Relaxed structures: Ca2Bi2Se5

In Ca2Bi2Se5, one Ca atom in 8 was replaced by Mg, Sr or Lu. All runs used one cell of 36 atoms, in which the atoms and the lattice relaxed.

Ca2Bi2Se5 (P-3m1), relaxed in HSE06+D3(BJ):
{"group": "P-3m1", "cell": {"a": 4.11, "c": 16.201}, "sites": [["Bi", "2c", 0, 0, 0.3271], ["Ca", "2d", "1/3", "2/3", 0.1042], ["Se", "1a", 0, 0, 0], ["Se", "2d", "1/3", "2/3", 0.4212], ["Se", "2d", "1/3", "2/3", 0.7923]]}

Mg substituting for Ca in Ca2Bi2Se5 (P-3m1), 1 in 8, relaxed in r2SCAN+D3(BJ):
{"group": "P3m1", "cell": {"a": 8.289, "c": 16.546}, "sites": [["Bi", "1c", "2/3", "1/3", 0.3212], ["Bi", "1c", "2/3", "1/3", 0.6784], ["Bi", "3d", 0.1651, 0.3301, 0.3202], ["Bi", "3d", 0.167, 0.3339, 0.6778], ["Ca", "1b", "1/3", "2/3", 0.9016], ["Ca", "3d", 0.3321, 0.166, 0.8988], ["Ca", "3d", 0.5003, 0.0006, 0.1031], ["Mg", "1a", 0, 0, 0.1023], ["Se", "1a", 0, 0, 0.4148], ["Se", "1a", 0, 0, 0.7958], ["Se", "1b", "1/3", "2/3", 0.2043], ["Se", "1b", "1/3", "2/3", 0.5842], ["Se", "1c", "2/3", "1/3", 0.0006], ["Se", "3d", 0.0023, 0.5011, 0.7974], ["Se", "3d", 0.1621, 0.3242, 0.0038], ["Se", "3d", 0.3174, 0.1587, 0.1997], ["Se", "3d", 0.3343, 0.1671, 0.5853], ["Se", "3d", 0.5023, 0.0045, 0.4128]]}

Mg substituting for Ca in Ca2Bi2Se5 (P-3m1), 1 in 8, relaxed in rVV10:
{"group": "P3m1", "cell": {"a": 8.43, "c": 16.539}, "sites": [["Bi", "1c", "2/3", "1/3", 0.3243], ["Bi", "1c", "2/3", "1/3", 0.675], ["Bi", "3d", 0.1654, 0.3307, 0.3241], ["Bi", "3d", 0.1669, 0.3338, 0.6742], ["Ca", "1b", "1/3", "2/3", 0.9004], ["Ca", "3d", 0.3321, 0.1661, 0.898], ["Ca", "3d", 0.5003, 0.0005, 0.1038], ["Mg", "1a", 0, 0, 0.1033], ["Se", "1a", 0, 0, 0.4209], ["Se", "1a", 0, 0, 0.7947], ["Se", "1b", "1/3", "2/3", 0.2053], ["Se", "1b", "1/3", "2/3", 0.5781], ["Se", "1c", "2/3", "1/3", 0.0005], ["Se", "3d", 0.0021, 0.501, 0.7963], ["Se", "3d", 0.1624, 0.3249, 0.0035], ["Se", "3d", 0.3184, 0.1592, 0.2009], ["Se", "3d", 0.3342, 0.1671, 0.5793], ["Se", "3d", 0.502, 0.004, 0.419]]}

Mg substituting for Ca in Ca2Bi2Se5 (P-3m1), 1 in 8, relaxed in HSE06+D3(BJ):
{"group": "P3m1", "cell": {"a": 8.191, "c": 16.132}, "sites": [["Bi", "1c", "2/3", "1/3", 0.3243], ["Bi", "1c", "2/3", "1/3", 0.6743], ["Bi", "3d", 0.1652, 0.3304, 0.3249], ["Bi", "3d", 0.167, 0.3341, 0.6733], ["Ca", "1b", "1/3", "2/3", 0.9007], ["Ca", "3d", 0.332, 0.166, 0.8972], ["Ca", "3d", 0.5004, 0.0007, 0.1048], ["Mg", "1a", 0, 0, 0.1036], ["Se", "1a", 0, 0, 0.4215], ["Se", "1a", 0, 0, 0.7922], ["Se", "1b", "1/3", "2/3", 0.2078], ["Se", "1b", "1/3", "2/3", 0.5774], ["Se", "1c", "2/3", "1/3", 0.0005], ["Se", "3d", 0.0027, 0.5013, 0.7941], ["Se", "3d", 0.1617, 0.3234, 0.0042], ["Se", "3d", 0.3172, 0.1586, 0.203], ["Se", "3d", 0.3345, 0.1672, 0.5788], ["Se", "3d", 0.5025, 0.005, 0.4191]]}

Sr substituting for Ca in Ca2Bi2Se5 (P-3m1), 1 in 8, relaxed in r2SCAN+D3(BJ):
{"group": "P3m1", "cell": {"a": 8.349, "c": 16.641}, "sites": [["Bi", "1c", "2/3", "1/3", 0.3242], ["Bi", "1c", "2/3", "1/3", 0.6765], ["Bi", "3d", 0.1664, 0.3329, 0.6769], ["Bi", "3d", 0.1678, 0.3357, 0.3244], ["Ca", "1b", "1/3", "2/3", 0.8941], ["Ca", "3d", 0.0004, 0.5002, 0.1021], ["Ca", "3d", 0.3341, 0.167, 0.8963], ["Se", "1a", 0, 0, 0.4146], ["Se", "1a", 0, 0, 0.7955], ["Se", "1b", "1/3", "2/3", 0.2041], ["Se", "1b", "1/3", "2/3", 0.586], ["Se", "1c", "2/3", "1/3", 0.9996], ["Se", "3d", 0.0037, 0.5019, 0.4162], ["Se", "3d", 0.1697, 0.3393, 0.9973], ["Se", "3d", 0.3327, 0.1663, 0.5852], ["Se", "3d", 0.3449, 0.1724, 0.2074], ["Se", "3d", 0.5009, 0.0017, 0.7944], ["Sr", "1a", 0, 0, 0.1047]]}

Sr substituting for Ca in Ca2Bi2Se5 (P-3m1), 1 in 8, relaxed in rVV10:
{"group": "P3m1", "cell": {"a": 8.487, "c": 16.628}, "sites": [["Bi", "1c", "2/3", "1/3", 0.3281], ["Bi", "1c", "2/3", "1/3", 0.6729], ["Bi", "3d", 0.1664, 0.3329, 0.6734], ["Bi", "3d", 0.1677, 0.3354, 0.3277], ["Ca", "1b", "1/3", "2/3", 0.8935], ["Ca", "3d", 0.0004, 0.5002, 0.1028], ["Ca", "3d", 0.3341, 0.167, 0.8956], ["Se", "1a", 0, 0, 0.4206], ["Se", "1a", 0, 0, 0.7947], ["Se", "1b", "1/3", "2/3", 0.205], ["Se", "1b", "1/3", "2/3", 0.58], ["Se", "1c", "2/3", "1/3", 0.9996], ["Se", "3d", 0.0034, 0.5017, 0.4222], ["Se", "3d", 0.1697, 0.3394, 0.9973], ["Se", "3d", 0.3327, 0.1663, 0.5791], ["Se", "3d", 0.3447, 0.1724, 0.2084], ["Se", "3d", 0.5009, 0.0017, 0.7935], ["Sr", "1a", 0, 0, 0.1054]]}

Sr substituting for Ca in Ca2Bi2Se5 (P-3m1), 1 in 8, relaxed in HSE06+D3(BJ):
{"group": "P3m1", "cell": {"a": 8.247, "c": 16.237}, "sites": [["Bi", "1c", "2/3", "1/3", 0.3291], ["Bi", "1c", "2/3", "1/3", 0.672], ["Bi", "3d", 0.1664, 0.3328, 0.6726], ["Bi", "3d", 0.1677, 0.3355, 0.3286], ["Ca", "1b", "1/3", "2/3", 0.8923], ["Ca", "3d", 0.0004, 0.5002, 0.1037], ["Ca", "3d", 0.3341, 0.167, 0.8948], ["Se", "1a", 0, 0, 0.4209], ["Se", "1a", 0, 0, 0.7921], ["Se", "1b", "1/3", "2/3", 0.2075], ["Se", "1b", "1/3", "2/3", 0.5797], ["Se", "1c", "2/3", "1/3", 0.9996], ["Se", "3d", 0.0038, 0.5019, 0.4226], ["Se", "3d", 0.1697, 0.3393, 0.9973], ["Se", "3d", 0.3326, 0.1663, 0.5787], ["Se", "3d", 0.3444, 0.1722, 0.2108], ["Se", "3d", 0.5009, 0.0019, 0.791], ["Sr", "1a", 0, 0, 0.1061]]}

Lu substituting for Ca in Ca2Bi2Se5 (P-3m1), 1 in 8, relaxed in r2SCAN+D3(BJ):
{"group": "P3m1", "cell": {"a": 8.369, "c": 16.467}, "sites": [["Bi", "1c", "2/3", "1/3", 0.3287], ["Bi", "1c", "2/3", "1/3", 0.6762], ["Bi", "3d", 0.1666, 0.3332, 0.3235], ["Bi", "3d", 0.1667, 0.3335, 0.6766], ["Ca", "1b", "1/3", "2/3", 0.897], ["Ca", "3d", 0.3349, 0.1674, 0.8951], ["Ca", "3d", 0.5007, 0.0014, 0.1042], ["Lu", "1a", 0, 0, 0.1025], ["Se", "1a", 0, 0, 0.4147], ["Se", "1a", 0, 0, 0.7957], ["Se", "1b", "1/3", "2/3", 0.2042], ["Se", "1b", "1/3", "2/3", 0.5849], ["Se", "1c", "2/3", "1/3", 0.0006], ["Se", "3d", 0.0029, 0.5014, 0.7969], ["Se", "3d", 0.1622, 0.3244, 0.0028], ["Se", "3d", 0.3173, 0.1587, 0.1994], ["Se", "3d", 0.334, 0.167, 0.5855], ["Se", "3d", 0.5006, 0.0012, 0.4145]]}

Lu substituting for Ca in Ca2Bi2Se5 (P-3m1), 1 in 8, relaxed in rVV10:
{"group": "P3m1", "cell": {"a": 8.503, "c": 16.492}, "sites": [["Bi", "1c", "2/3", "1/3", 0.3308], ["Bi", "1c", "2/3", "1/3", 0.6731], ["Bi", "3d", 0.1667, 0.3333, 0.3269], ["Bi", "3d", 0.1667, 0.3334, 0.6734], ["Ca", "1b", "1/3", "2/3", 0.8959], ["Ca", "3d", 0.335, 0.1675, 0.8943], ["Ca", "3d", 0.5006, 0.0013, 0.1047], ["Lu", "1a", 0, 0, 0.1032], ["Se", "1a", 0, 0, 0.4204], ["Se", "1a", 0, 0, 0.7949], ["Se", "1b", "1/3", "2/3", 0.2048], ["Se", "1b", "1/3", "2/3", 0.5794], ["Se", "1c", "2/3", "1/3", 0.0006], ["Se", "3d", 0.0027, 0.5013, 0.7961], ["Se", "3d", 0.1623, 0.3246, 0.0027], ["Se", "3d", 0.3188, 0.1594, 0.2007], ["Se", "3d", 0.3339, 0.1669, 0.58], ["Se", "3d", 0.5007, 0.0013, 0.42]]}

Lu substituting for Ca in Ca2Bi2Se5 (P-3m1), 1 in 8, relaxed in HSE06+D3(BJ):
{"group": "P3m1", "cell": {"a": 8.281, "c": 16.018}, "sites": [["Bi", "1c", "2/3", "1/3", 0.3318], ["Bi", "1c", "2/3", "1/3", 0.6719], ["Bi", "3d", 0.1667, 0.3335, 0.672], ["Bi", "3d", 0.1668, 0.3337, 0.3282], ["Ca", "1b", "1/3", "2/3", 0.8958], ["Ca", "3d", 0.3349, 0.1675, 0.8937], ["Ca", "3d", 0.5006, 0.0012, 0.1062], ["Lu", "1a", 0, 0, 0.1046], ["Se", "1a", 0, 0, 0.421], ["Se", "1a", 0, 0, 0.7923], ["Se", "1b", "1/3", "2/3", 0.2078], ["Se", "1b", "1/3", "2/3", 0.5782], ["Se", "1c", "2/3", "1/3", 0.0005], ["Se", "3d", 0.0028, 0.5014, 0.7932], ["Se", "3d", 0.1628, 0.3255, 0.0025], ["Se", "3d", 0.3192, 0.1596, 0.2035], ["Se", "3d", 0.334, 0.167, 0.5788], ["Se", "3d", 0.5009, 0.0019, 0.4206]]}
